Relaxed structures from a DFT study of these cases:
- a 2-atom Sb cluster on bare TiN(111), ending in Ti
- a single Sb adatom on bare TiN(111), ending in Ti
- a 3-atom Sb cluster on bare TiN(111), ending in Ti
- a 4-atom Sb cluster on bare TiN(111), ending in Ti
- a 5-atom Sb cluster on bare TiN(111), ending in Ti
- a 6-atom Sb cluster on bare TiN(111), ending in Ti

They can include metastable forms and reference structures, such as a clean host or a free molecule. Learned potentials proposed many of the starting structures, and made any amorphous part.

A slab (N36O12Sb3Ti48), relaxed in PBEsol with the first 48 atoms held:
99
Lattice="10.3475 0 0 -5.1737 8.9612 0 0 0 26.7" pbc="T T F"
O 1.725 0 2
O 6.898 0 2
O -0.862 1.494 2
O 4.311 1.494 2
O 1.725 2.987 2
O 6.898 2.987 2
O -0.862 4.481 2
O 4.311 4.481 2
O -3.449 5.974 2
O 1.725 5.974 2
O -0.862 7.468 2
O 4.311 7.468 2
Ti 3.449 0 2.95
Ti 8.623 0 2.95
Ti 0.862 1.494 2.95
Ti 6.036 1.494 2.95
Ti -1.725 2.987 2.95
Ti 3.449 2.987 2.95
Ti 0.862 4.481 2.95
Ti 6.036 4.481 2.95
Ti -1.725 5.974 2.95
Ti 3.449 5.974 2.95
Ti -4.312 7.468 2.95
Ti 0.862 7.468 2.95
N 0 0 4.17
N 5.174 0 4.17
N 2.587 1.494 4.17
N 7.761 1.494 4.17
N 0 2.987 4.17
N 5.174 2.987 4.17
N -2.587 4.481 4.17
N 2.587 4.481 4.17
N 0 5.974 4.17
N 5.174 5.974 4.17
N -2.587 7.468 4.17
N 2.587 7.468 4.17
Ti 1.725 0 5.389
Ti 6.898 0 5.389
Ti -0.862 1.494 5.389
Ti 4.311 1.494 5.389
Ti 1.725 2.987 5.389
Ti 6.898 2.987 5.389
Ti -0.862 4.481 5.389
Ti 4.311 4.481 5.389
Ti -3.449 5.974 5.389
Ti 1.725 5.974 5.389
Ti -0.862 7.468 5.389
Ti 4.311 7.468 5.389
N 3.454 -0.001 6.607
N 8.62 0.004 6.612
N 0.862 1.496 6.605
N 6.038 1.495 6.608
N 3.455 2.992 6.606
N 8.62 2.987 6.612
N 0.863 4.477 6.61
N 6.038 4.492 6.616
N -1.724 5.974 6.614
N 3.45 5.981 6.613
N -4.31 7.477 6.61
N 0.862 7.46 6.614
Ti 10.339 0.002 7.837
Ti 2.597 1.492 7.819
Ti 7.755 1.496 7.847
Ti -0.006 2.99 7.841
Ti 5.192 2.99 7.829
Ti 2.581 4.485 7.832
Ti 7.757 4.473 7.844
Ti 0.008 5.953 7.841
Ti 5.181 5.999 7.839
Ti -2.59 7.47 7.836
Ti 2.582 7.473 7.843
Ti 0.011 8.957 7.833
N 4.344 1.492 9.023
N 1.729 2.991 9.049
N 4.324 4.5 9.021
N -0.852 7.459 9.038
N 1.727 0.003 9.053
N 6.888 0.001 9.08
N 9.454 1.497 9.059
N 6.889 2.994 9.086
N -0.843 4.451 9.069
N 1.71 5.973 9.083
N 6.888 5.984 9.073
N 4.32 7.502 9.061
Ti 3.457 0.024 10.128
Ti 8.614 0.005 10.141
Ti 0.857 1.501 10.107
Ti 3.468 2.968 10.101
Ti 8.618 2.993 10.143
Ti -1.713 5.973 10.107
Ti 3.458 5.988 10.107
Ti 6.024 1.501 10.156
Ti 0.899 4.461 10.196
Ti 5.999 4.507 10.188
Ti -4.288 7.495 10.193
Ti 0.834 7.458 10.178
Sb 2.473 1.519 12.38
Sb 3.474 4.54 12.356
Sb -2.161 7.328 12.358

A slab (N36O12Sb3Ti48, net moment 0.1 μB), relaxed in PBEsol with the first 48 atoms held:
99
Lattice="10.3475 0 0 -5.1737 8.9612 0 0 0 26.7" pbc="T T F"
O 1.725 0 2
O 6.898 0 2
O -0.862 1.494 2
O 4.311 1.494 2
O 1.725 2.987 2
O 6.898 2.987 2
O -0.862 4.481 2
O 4.311 4.481 2
O -3.449 5.974 2
O 1.725 5.974 2
O -0.862 7.468 2
O 4.311 7.468 2
Ti 3.449 0 2.95
Ti 8.623 0 2.95
Ti 0.862 1.494 2.95
Ti 6.036 1.494 2.95
Ti -1.725 2.987 2.95
Ti 3.449 2.987 2.95
Ti 0.862 4.481 2.95
Ti 6.036 4.481 2.95
Ti -1.725 5.974 2.95
Ti 3.449 5.974 2.95
Ti -4.312 7.468 2.95
Ti 0.862 7.468 2.95
N 0 0 4.17
N 5.174 0 4.17
N 2.587 1.494 4.17
N 7.761 1.494 4.17
N 0 2.987 4.17
N 5.174 2.987 4.17
N -2.587 4.481 4.17
N 2.587 4.481 4.17
N 0 5.974 4.17
N 5.174 5.974 4.17
N -2.587 7.468 4.17
N 2.587 7.468 4.17
Ti 1.725 0 5.389
Ti 6.898 0 5.389
Ti -0.862 1.494 5.389
Ti 4.311 1.494 5.389
Ti 1.725 2.987 5.389
Ti 6.898 2.987 5.389
Ti -0.862 4.481 5.389
Ti 4.311 4.481 5.389
Ti -3.449 5.974 5.389
Ti 1.725 5.974 5.389
Ti -0.862 7.468 5.389
Ti 4.311 7.468 5.389
N 3.46 0.008 6.611
N 0.865 1.491 6.612
N 6.042 1.495 6.613
N -1.722 2.982 6.61
N 3.448 2.985 6.612
N 0.858 4.476 6.613
N 6.031 4.482 6.608
N -1.724 5.979 6.608
N 3.437 5.969 6.611
N -4.312 7.469 6.609
N 0.865 7.468 6.612
N 3.45 8.958 6.612
Ti 5.192 0.003 7.838
Ti 2.585 1.493 7.845
Ti 7.771 1.486 7.845
Ti 0.001 2.974 7.844
Ti 5.176 2.99 7.848
Ti -2.585 4.476 7.81
Ti 2.575 4.466 7.838
Ti -0.004 5.973 7.848
Ti 5.153 5.981 7.822
Ti -2.583 7.488 7.822
Ti 2.588 7.469 7.845
Ti -5.173 8.96 7.843
N -3.461 5.995 8.984
N 1.75 0.014 9.084
N -0.866 1.5 9.085
N 4.316 1.491 9.069
N 1.715 2.962 9.063
N 6.916 2.982 9.055
N -0.867 4.463 9.055
N 4.295 4.487 9.055
N 1.724 5.969 9.068
N -0.859 7.485 9.054
N 4.286 7.452 9.085
N 1.751 8.957 9.063
Ti 8.62 0.001 10.146
Ti 0.864 1.497 10.146
Ti 6.045 4.498 10.114
Ti -1.744 5.975 10.115
Ti -4.305 7.456 10.106
Ti 3.479 0.002 10.178
Ti 6.051 1.506 10.153
Ti -1.73 2.998 10.187
Ti 3.463 2.991 10.155
Ti 0.845 4.474 10.153
Ti 3.432 5.949 10.179
Ti 0.852 7.457 10.155
Sb 5.247 3.037 12.326
Sb -0.075 5.935 12.326
Sb 6.857 6.04 12.343

A slab (N36O12Sb3Ti48, net moment 2.1 μB), relaxed in PBEsol with the first 48 atoms held:
99
Lattice="10.3475 0 0 -5.1737 8.9612 0 0 0 26.7" pbc="T T F"
O 1.725 0 2
O 6.898 0 2
O -0.862 1.494 2
O 4.311 1.494 2
O 1.725 2.987 2
O 6.898 2.987 2
O -0.862 4.481 2
O 4.311 4.481 2
O -3.449 5.974 2
O 1.725 5.974 2
O -0.862 7.468 2
O 4.311 7.468 2
Ti 3.449 0 2.95
Ti 8.623 0 2.95
Ti 0.862 1.494 2.95
Ti 6.036 1.494 2.95
Ti -1.725 2.987 2.95
Ti 3.449 2.987 2.95
Ti 0.862 4.481 2.95
Ti 6.036 4.481 2.95
Ti -1.725 5.974 2.95
Ti 3.449 5.974 2.95
Ti -4.312 7.468 2.95
Ti 0.862 7.468 2.95
N 0 0 4.17
N 5.174 0 4.17
N 2.587 1.494 4.17
N 7.761 1.494 4.17
N 0 2.987 4.17
N 5.174 2.987 4.17
N -2.587 4.481 4.17
N 2.587 4.481 4.17
N 0 5.974 4.17
N 5.174 5.974 4.17
N -2.587 7.468 4.17
N 2.587 7.468 4.17
Ti 1.725 0 5.389
Ti 6.898 0 5.389
Ti -0.862 1.494 5.389
Ti 4.311 1.494 5.389
Ti 1.725 2.987 5.389
Ti 6.898 2.987 5.389
Ti -0.862 4.481 5.389
Ti 4.311 4.481 5.389
Ti -3.449 5.974 5.389
Ti 1.725 5.974 5.389
Ti -0.862 7.468 5.389
Ti 4.311 7.468 5.389
N 8.629 0.005 6.613
N 0.866 1.488 6.613
N 6.036 1.501 6.613
N 3.442 2.984 6.613
N 8.622 2.985 6.606
N 0.865 4.481 6.606
N 6.029 4.481 6.613
N -1.726 5.976 6.606
N 3.442 5.978 6.613
N 0.866 7.474 6.612
N 6.037 7.46 6.613
N -1.718 8.957 6.613
Ti 5.183 0.017 7.841
Ti 2.597 1.476 7.842
Ti 7.763 1.498 7.843
Ti -0.001 2.987 7.828
Ti 5.154 2.986 7.842
Ti -2.586 4.48 7.828
Ti 2.581 4.48 7.843
Ti 0 5.974 7.828
Ti 5.154 5.975 7.842
Ti -2.584 7.463 7.843
Ti 2.597 7.485 7.841
Ti -5.164 8.944 7.842
N -0.848 1.479 9.046
N 1.73 2.967 9.046
N 6.878 2.992 9.046
N 1.731 5.994 9.046
N 6.878 5.969 9.046
N -0.848 7.483 9.046
N 6.917 0.033 9.077
N 4.312 1.493 9.087
N -0.862 4.481 9.053
N 4.274 4.481 9.077
N 4.311 7.468 9.087
N -3.43 8.929 9.077
Ti 0.864 1.491 10.121
Ti -1.724 2.989 10.138
Ti 0.861 4.481 10.138
Ti 6.033 4.481 10.121
Ti -1.724 5.973 10.138
Ti 0.864 7.471 10.12
Ti 8.643 0.019 10.164
Ti 6.042 1.521 10.164
Ti 3.424 2.979 10.164
Ti 3.424 5.983 10.164
Ti 6.042 7.441 10.163
Ti -1.704 8.943 10.164
Sb 0.063 2.881 12.37
Sb 7.637 4.483 12.37
Sb 0.06 6.08 12.369

A slab (N36O12Sb3Ti48, net moment 4.6 μB), relaxed in r2SCAN+rVV10 with the first 48 atoms held:
99
Lattice="10.3475 0 0 -5.1737 8.9612 0 0 0 26.7" pbc="T T F"
O 1.725 0 2
O 6.898 0 2
O -0.862 1.494 2
O 4.311 1.494 2
O 1.725 2.987 2
O 6.898 2.987 2
O -0.862 4.481 2
O 4.311 4.481 2
O -3.449 5.974 2
O 1.725 5.974 2
O -0.862 7.468 2
O 4.311 7.468 2
Ti 3.449 0 2.95
Ti 8.623 0 2.95
Ti 0.862 1.494 2.95
Ti 6.036 1.494 2.95
Ti -1.725 2.987 2.95
Ti 3.449 2.987 2.95
Ti 0.862 4.481 2.95
Ti 6.036 4.481 2.95
Ti -1.725 5.974 2.95
Ti 3.449 5.974 2.95
Ti -4.312 7.468 2.95
Ti 0.862 7.468 2.95
N 0 0 4.17
N 5.174 0 4.17
N 2.587 1.494 4.17
N 7.761 1.494 4.17
N 0 2.987 4.17
N 5.174 2.987 4.17
N -2.587 4.481 4.17
N 2.587 4.481 4.17
N 0 5.974 4.17
N 5.174 5.974 4.17
N -2.587 7.468 4.17
N 2.587 7.468 4.17
Ti 1.725 0 5.389
Ti 6.898 0 5.389
Ti -0.862 1.494 5.389
Ti 4.311 1.494 5.389
Ti 1.725 2.987 5.389
Ti 6.898 2.987 5.389
Ti -0.862 4.481 5.389
Ti 4.311 4.481 5.389
Ti -3.449 5.974 5.389
Ti 1.725 5.974 5.389
Ti -0.862 7.468 5.389
Ti 4.311 7.468 5.389
N 3.456 0.006 6.627
N 0.863 1.492 6.629
N 6.038 1.496 6.626
N -1.721 2.981 6.627
N 3.45 2.986 6.628
N 0.86 4.48 6.626
N 6.033 4.482 6.622
N -1.724 5.978 6.622
N 3.441 5.971 6.627
N -4.312 7.469 6.625
N 0.863 7.467 6.628
N 3.451 8.959 6.629
Ti -2.583 4.474 7.834
Ti 5.16 5.977 7.847
Ti -2.583 7.481 7.847
Ti 0.001 -0.001 7.87
Ti 5.185 0.004 7.86
Ti 2.583 1.494 7.87
Ti 7.763 1.487 7.868
Ti 0.004 2.982 7.868
Ti 5.178 2.991 7.877
Ti 2.578 4.473 7.86
Ti -0.006 5.973 7.877
Ti 2.588 7.471 7.87
N -3.459 5.991 9.023
N 1.75 0.013 9.094
N -0.867 1.502 9.098
N 4.31 1.491 9.092
N 1.715 2.966 9.076
N 6.912 2.977 9.084
N -0.861 4.464 9.084
N 4.301 4.489 9.087
N 1.727 5.974 9.093
N -0.864 7.481 9.088
N 4.288 7.452 9.094
N 1.748 8.959 9.075
Ti 3.473 0.007 10.235
Ti 0.867 1.499 10.222
Ti 6.045 1.494 10.206
Ti -1.729 2.995 10.235
Ti 3.455 2.995 10.201
Ti 0.858 4.473 10.206
Ti 6.053 4.496 10.18
Ti -1.746 5.968 10.181
Ti 3.431 5.957 10.235
Ti -4.308 7.462 10.157
Ti 0.853 7.467 10.201
Ti 3.442 8.96 10.222
Sb 5.226 3.008 12.386
Sb -0.042 5.939 12.386
Sb -3.51 6.078 12.405

A slab (N36O12Sb3Ti48, net moment 2.7 μB), relaxed in RPBE with the first 48 atoms held:
99
Lattice="10.3475 0 0 -5.1737 8.9612 0 0 0 26.7" pbc="T T F"
O 1.725 0 2
O 6.898 0 2
O -0.862 1.494 2
O 4.311 1.494 2
O 1.725 2.987 2
O 6.898 2.987 2
O -0.862 4.481 2
O 4.311 4.481 2
O -3.449 5.974 2
O 1.725 5.974 2
O -0.862 7.468 2
O 4.311 7.468 2
Ti 3.449 0 2.95
Ti 8.623 0 2.95
Ti 0.862 1.494 2.95
Ti 6.036 1.494 2.95
Ti -1.725 2.987 2.95
Ti 3.449 2.987 2.95
Ti 0.862 4.481 2.95
Ti 6.036 4.481 2.95
Ti -1.725 5.974 2.95
Ti 3.449 5.974 2.95
Ti -4.312 7.468 2.95
Ti 0.862 7.468 2.95
N 0 0 4.17
N 5.174 0 4.17
N 2.587 1.494 4.17
N 7.761 1.494 4.17
N 0 2.987 4.17
N 5.174 2.987 4.17
N -2.587 4.481 4.17
N 2.587 4.481 4.17
N 0 5.974 4.17
N 5.174 5.974 4.17
N -2.587 7.468 4.17
N 2.587 7.468 4.17
Ti 1.725 0 5.389
Ti 6.898 0 5.389
Ti -0.862 1.494 5.389
Ti 4.311 1.494 5.389
Ti 1.725 2.987 5.389
Ti 6.898 2.987 5.389
Ti -0.862 4.481 5.389
Ti 4.311 4.481 5.389
Ti -3.449 5.974 5.389
Ti 1.725 5.974 5.389
Ti -0.862 7.468 5.389
Ti 4.311 7.468 5.389
N 3.457 0.006 6.66
N 0.863 1.491 6.661
N 6.039 1.496 6.66
N -1.722 2.983 6.66
N 3.449 2.985 6.661
N 0.859 4.479 6.66
N 6.033 4.482 6.657
N -1.724 5.978 6.657
N 3.44 5.97 6.66
N -4.312 7.468 6.658
N 0.864 7.467 6.661
N 3.451 8.959 6.661
Ti 5.19 0.003 7.915
Ti 2.583 1.493 7.924
Ti 7.765 1.487 7.924
Ti 0.003 2.98 7.924
Ti 5.178 2.991 7.93
Ti -2.585 4.477 7.891
Ti 2.577 4.468 7.915
Ti -0.006 5.973 7.93
Ti 5.159 5.98 7.903
Ti -2.584 7.483 7.903
Ti 2.589 7.471 7.924
Ti -5.172 8.959 7.923
N -3.459 5.991 9.101
N 1.749 0.014 9.181
N -0.867 1.502 9.181
N 4.313 1.489 9.17
N 1.715 2.964 9.161
N 6.913 2.982 9.162
N -0.865 4.465 9.162
N 4.298 4.486 9.161
N 1.727 5.97 9.17
N -0.861 7.482 9.161
N 4.287 7.454 9.181
N 1.749 8.958 9.161
Ti 3.476 0.003 10.327
Ti 8.618 0 10.304
Ti 0.865 1.498 10.304
Ti 6.049 1.501 10.302
Ti -1.731 2.998 10.339
Ti 3.459 2.989 10.299
Ti 0.849 4.473 10.302
Ti 6.045 4.498 10.279
Ti -1.744 5.974 10.279
Ti 3.433 5.952 10.327
Ti -4.307 7.46 10.252
Ti 0.856 7.46 10.299
Sb 5.238 3.012 12.534
Sb -0.051 5.93 12.535
Sb -3.51 6.08 12.553

A slab (N36O12Sb4Ti48), relaxed in PBEsol with the first 48 atoms held:
100
Lattice="10.3475 0 0 -5.1737 8.9612 0 0 0 26.7" pbc="T T F"
O 1.725 0 2
O 6.898 0 2
O -0.862 1.494 2
O 4.311 1.494 2
O 1.725 2.987 2
O 6.898 2.987 2
O -0.862 4.481 2
O 4.311 4.481 2
O -3.449 5.974 2
O 1.725 5.974 2
O -0.862 7.468 2
O 4.311 7.468 2
Ti 3.449 0 2.95
Ti 8.623 0 2.95
Ti 0.862 1.494 2.95
Ti 6.036 1.494 2.95
Ti -1.725 2.987 2.95
Ti 3.449 2.987 2.95
Ti 0.862 4.481 2.95
Ti 6.036 4.481 2.95
Ti -1.725 5.974 2.95
Ti 3.449 5.974 2.95
Ti -4.312 7.468 2.95
Ti 0.862 7.468 2.95
N 0 0 4.17
N 5.174 0 4.17
N 2.587 1.494 4.17
N 7.761 1.494 4.17
N 0 2.987 4.17
N 5.174 2.987 4.17
N -2.587 4.481 4.17
N 2.587 4.481 4.17
N 0 5.974 4.17
N 5.174 5.974 4.17
N -2.587 7.468 4.17
N 2.587 7.468 4.17
Ti 1.725 0 5.389
Ti 6.898 0 5.389
Ti -0.862 1.494 5.389
Ti 4.311 1.494 5.389
Ti 1.725 2.987 5.389
Ti 6.898 2.987 5.389
Ti -0.862 4.481 5.389
Ti 4.311 4.481 5.389
Ti -3.449 5.974 5.389
Ti 1.725 5.974 5.389
Ti -0.862 7.468 5.389
Ti 4.311 7.468 5.389
N 8.627 0.006 6.606
N 0.865 1.493 6.607
N 6.034 1.498 6.612
N -1.723 2.994 6.603
N 3.447 2.986 6.608
N 0.869 4.486 6.609
N 6.037 4.478 6.615
N -1.723 5.975 6.611
N 3.457 5.98 6.617
N 0.864 7.476 6.611
N 6.035 7.465 6.618
N -1.731 8.956 6.612
Ti -0.002 0.002 7.835
Ti 5.159 0.005 7.835
Ti 2.581 1.489 7.842
Ti 7.764 1.498 7.825
Ti 0.005 2.987 7.82
Ti 5.159 2.992 7.842
Ti -2.584 4.488 7.843
Ti 2.611 4.481 7.834
Ti -0.005 5.984 7.831
Ti -2.583 7.45 7.848
Ti 2.598 7.483 7.829
Ti 5.175 5.959 7.855
N 6.897 0.031 9.03
N 1.748 2.985 9.033
N 6.888 2.995 9.04
N -0.853 4.504 9.046
N 1.739 6 9.018
N -0.859 1.494 9.062
N 4.275 1.496 9.07
N 4.312 4.485 9.102
N -3.43 5.945 9.086
N -0.874 7.468 9.083
N 4.315 7.459 9.058
N -3.443 8.946 9.055
Ti 6.038 1.51 10.111
Ti -1.715 2.996 10.125
Ti 0.874 4.467 10.089
Ti 0.875 7.497 10.12
Ti 6.032 7.468 10.125
Ti 8.616 0.016 10.156
Ti 0.868 1.505 10.154
Ti 3.431 2.987 10.158
Ti 6.049 4.464 10.163
Ti -1.684 5.965 10.188
Ti 3.419 6 10.19
Ti -1.746 8.96 10.165
Sb 7.569 1.561 12.366
Sb 0.024 3.074 12.415
Sb 1.164 6.007 12.353
Sb 5.235 8.771 12.37

A slab (N36O12Sb4Ti48), relaxed in PBEsol with the first 48 atoms held:
100
Lattice="10.3475 0 0 -5.1737 8.9612 0 0 0 26.7" pbc="T T F"
O 1.725 0 2
O 6.898 0 2
O -0.862 1.494 2
O 4.311 1.494 2
O 1.725 2.987 2
O 6.898 2.987 2
O -0.862 4.481 2
O 4.311 4.481 2
O -3.449 5.974 2
O 1.725 5.974 2
O -0.862 7.468 2
O 4.311 7.468 2
Ti 3.449 0 2.95
Ti 8.623 0 2.95
Ti 0.862 1.494 2.95
Ti 6.036 1.494 2.95
Ti -1.725 2.987 2.95
Ti 3.449 2.987 2.95
Ti 0.862 4.481 2.95
Ti 6.036 4.481 2.95
Ti -1.725 5.974 2.95
Ti 3.449 5.974 2.95
Ti -4.312 7.468 2.95
Ti 0.862 7.468 2.95
N 0 0 4.17
N 5.174 0 4.17
N 2.587 1.494 4.17
N 7.761 1.494 4.17
N 0 2.987 4.17
N 5.174 2.987 4.17
N -2.587 4.481 4.17
N 2.587 4.481 4.17
N 0 5.974 4.17
N 5.174 5.974 4.17
N -2.587 7.468 4.17
N 2.587 7.468 4.17
Ti 1.725 0 5.389
Ti 6.898 0 5.389
Ti -0.862 1.494 5.389
Ti 4.311 1.494 5.389
Ti 1.725 2.987 5.389
Ti 6.898 2.987 5.389
Ti -0.862 4.481 5.389
Ti 4.311 4.481 5.389
Ti -3.449 5.974 5.389
Ti 1.725 5.974 5.389
Ti -0.862 7.468 5.389
Ti 4.311 7.468 5.389
N 3.451 0.001 6.602
N 8.62 0 6.613
N 0.857 1.496 6.606
N 6.036 1.497 6.607
N 3.452 2.994 6.604
N 8.618 2.986 6.615
N 0.865 4.48 6.605
N 6.041 4.484 6.614
N -1.721 5.974 6.614
N 3.455 5.978 6.616
N -4.309 7.473 6.607
N 0.865 7.466 6.615
Ti 5.188 0.009 7.829
Ti 2.583 1.498 7.818
Ti 7.737 1.493 7.844
Ti -0.006 3.001 7.83
Ti 5.182 2.981 7.834
Ti 2.58 4.493 7.831
Ti 0.01 5.959 7.84
Ti 5.187 5.995 7.844
Ti -2.599 7.463 7.829
Ti 5.177 8.951 7.834
Ti -2.575 4.482 7.854
Ti 2.586 7.461 7.854
N 4.33 1.504 9.048
N 9.468 1.491 9.014
N 1.71 3.014 9.025
N 4.327 4.496 9.017
N -0.853 7.459 9.006
N -3.465 8.953 9.046
N 6.876 0.018 9.079
N 6.906 2.965 9.09
N -0.845 4.477 9.089
N -3.444 6.007 9.074
N 1.729 5.956 9.088
N 4.332 7.451 9.091
Ti 3.438 0.025 10.086
Ti 0.886 1.513 10.111
Ti 3.427 2.981 10.103
Ti 6.045 4.486 10.109
Ti -1.712 6.004 10.141
Ti 0.845 7.477 10.132
Ti 3.449 8.96 10.11
Ti 6.016 1.511 10.214
Ti -1.695 2.954 10.168
Ti 0.87 4.475 10.164
Ti 3.478 5.933 10.176
Ti -4.306 7.491 10.203
Sb 9.624 1.134 12.342
Sb -0.883 7.606 12.333
Sb 2.604 1.478 12.388
Sb 4.628 4.05 12.351

A slab (N36O12Sb4Ti48), relaxed in PBEsol with the first 48 atoms held:
100
Lattice="10.3475 0 0 -5.1737 8.9612 0 0 0 26.7" pbc="T T F"
O 1.725 0 2
O 6.898 0 2
O -0.862 1.494 2
O 4.311 1.494 2
O 1.725 2.987 2
O 6.898 2.987 2
O -0.862 4.481 2
O 4.311 4.481 2
O -3.449 5.974 2
O 1.725 5.974 2
O -0.862 7.468 2
O 4.311 7.468 2
Ti 3.449 0 2.95
Ti 8.623 0 2.95
Ti 0.862 1.494 2.95
Ti 6.036 1.494 2.95
Ti -1.725 2.987 2.95
Ti 3.449 2.987 2.95
Ti 0.862 4.481 2.95
Ti 6.036 4.481 2.95
Ti -1.725 5.974 2.95
Ti 3.449 5.974 2.95
Ti -4.312 7.468 2.95
Ti 0.862 7.468 2.95
N 0 0 4.17
N 5.174 0 4.17
N 2.587 1.494 4.17
N 7.761 1.494 4.17
N 0 2.987 4.17
N 5.174 2.987 4.17
N -2.587 4.481 4.17
N 2.587 4.481 4.17
N 0 5.974 4.17
N 5.174 5.974 4.17
N -2.587 7.468 4.17
N 2.587 7.468 4.17
Ti 1.725 0 5.389
Ti 6.898 0 5.389
Ti -0.862 1.494 5.389
Ti 4.311 1.494 5.389
Ti 1.725 2.987 5.389
Ti 6.898 2.987 5.389
Ti -0.862 4.481 5.389
Ti 4.311 4.481 5.389
Ti -3.449 5.974 5.389
Ti 1.725 5.974 5.389
Ti -0.862 7.468 5.389
Ti 4.311 7.468 5.389
N 3.455 0.01 6.614
N 0.864 1.492 6.614
N 6.038 1.495 6.614
N -1.719 2.977 6.614
N 3.449 2.99 6.615
N 0.86 4.479 6.614
N 6.036 4.48 6.608
N -1.724 5.974 6.608
N 3.438 5.974 6.614
N -4.312 7.468 6.608
N 0.86 7.469 6.614
N 3.449 8.959 6.614
Ti 5.186 0.004 7.843
Ti 2.584 1.506 7.843
Ti 7.757 1.48 7.843
Ti 0.012 2.983 7.843
Ti -2.581 4.47 7.814
Ti 2.577 4.471 7.843
Ti 5.162 5.974 7.814
Ti -2.582 7.477 7.814
Ti 2.577 7.476 7.843
Ti 5.176 2.991 7.853
Ti -0.005 5.974 7.852
Ti -5.172 8.957 7.853
N -3.449 5.974 8.982
N 1.747 0.008 9.065
N 6.898 0 9.059
N -0.864 1.495 9.073
N 4.31 1.491 9.073
N 1.724 2.986 9.059
N 6.921 2.978 9.066
N -0.866 4.456 9.065
N 4.292 4.496 9.066
N 1.727 5.974 9.073
N -0.866 7.491 9.065
N 4.292 7.452 9.065
Ti 6.046 4.497 10.117
Ti -1.743 5.974 10.116
Ti -4.303 7.451 10.116
Ti 3.456 0.012 10.192
Ti 0.869 1.481 10.156
Ti 6.043 1.506 10.156
Ti -1.717 2.974 10.194
Ti 3.456 2.999 10.156
Ti 0.848 4.48 10.156
Ti 3.433 5.974 10.194
Ti 0.848 7.468 10.156
Ti 3.455 8.948 10.156
Sb 5.206 3.044 12.328
Sb -0.059 5.972 12.328
Sb 5.201 8.908 12.328
Sb -3.447 5.977 12.373

A slab (N36O12Sb4Ti48, net moment 0.1 μB), relaxed in r2SCAN+rVV10 with the first 48 atoms held:
100
Lattice="10.3475 0 0 -5.1737 8.9612 0 0 0 26.7" pbc="T T F"
O 1.725 0 2
O 6.898 0 2
O -0.862 1.494 2
O 4.311 1.494 2
O 1.725 2.987 2
O 6.898 2.987 2
O -0.862 4.481 2
O 4.311 4.481 2
O -3.449 5.974 2
O 1.725 5.974 2
O -0.862 7.468 2
O 4.311 7.468 2
Ti 3.449 0 2.95
Ti 8.623 0 2.95
Ti 0.862 1.494 2.95
Ti 6.036 1.494 2.95
Ti -1.725 2.987 2.95
Ti 3.449 2.987 2.95
Ti 0.862 4.481 2.95
Ti 6.036 4.481 2.95
Ti -1.725 5.974 2.95
Ti 3.449 5.974 2.95
Ti -4.312 7.468 2.95
Ti 0.862 7.468 2.95
N 0 0 4.17
N 5.174 0 4.17
N 2.587 1.494 4.17
N 7.761 1.494 4.17
N 0 2.987 4.17
N 5.174 2.987 4.17
N -2.587 4.481 4.17
N 2.587 4.481 4.17
N 0 5.974 4.17
N 5.174 5.974 4.17
N -2.587 7.468 4.17
N 2.587 7.468 4.17
Ti 1.725 0 5.389
Ti 6.898 0 5.389
Ti -0.862 1.494 5.389
Ti 4.311 1.494 5.389
Ti 1.725 2.987 5.389
Ti 6.898 2.987 5.389
Ti -0.862 4.481 5.389
Ti 4.311 4.481 5.389
Ti -3.449 5.974 5.389
Ti 1.725 5.974 5.389
Ti -0.862 7.468 5.389
Ti 4.311 7.468 5.389
N 3.454 0.008 6.627
N 0.863 1.493 6.627
N 6.037 1.495 6.627
N -1.72 2.979 6.627
N 3.45 2.989 6.627
N 0.861 4.481 6.627
N 6.036 4.481 6.621
N -1.725 5.974 6.621
N 3.44 5.974 6.627
N -4.311 7.468 6.621
N 0.861 7.468 6.627
N 3.45 8.96 6.627
Ti -2.582 4.473 7.837
Ti 5.165 5.974 7.837
Ti -2.582 7.476 7.837
Ti 5.185 0.002 7.863
Ti 2.583 1.504 7.863
Ti 7.757 1.483 7.863
Ti 0.011 2.985 7.863
Ti 5.178 2.995 7.878
Ti 2.58 4.472 7.863
Ti -0.009 5.974 7.878
Ti 2.58 7.476 7.863
Ti -5.169 8.953 7.878
N -3.449 5.974 9.019
N 1.746 0.01 9.093
N 6.898 0 9.066
N -0.863 1.495 9.091
N 4.311 1.493 9.091
N 1.725 2.987 9.066
N 6.919 2.977 9.092
N -0.865 4.458 9.093
N 4.292 4.494 9.092
N 1.726 5.974 9.091
N -0.864 7.491 9.093
N 4.293 7.455 9.092
Ti 3.46 0.019 10.245
Ti 0.873 1.495 10.206
Ti 6.047 1.493 10.206
Ti -1.714 2.969 10.246
Ti 3.443 2.997 10.206
Ti 0.857 4.471 10.206
Ti 6.046 4.498 10.172
Ti -1.744 5.974 10.173
Ti 3.428 5.974 10.246
Ti -4.302 7.451 10.173
Ti 0.857 7.478 10.206
Ti 3.443 8.952 10.206
Sb 5.19 3.017 12.38
Sb -3.45 5.973 12.428
Sb -0.031 5.973 12.381
Sb 5.188 8.934 12.381
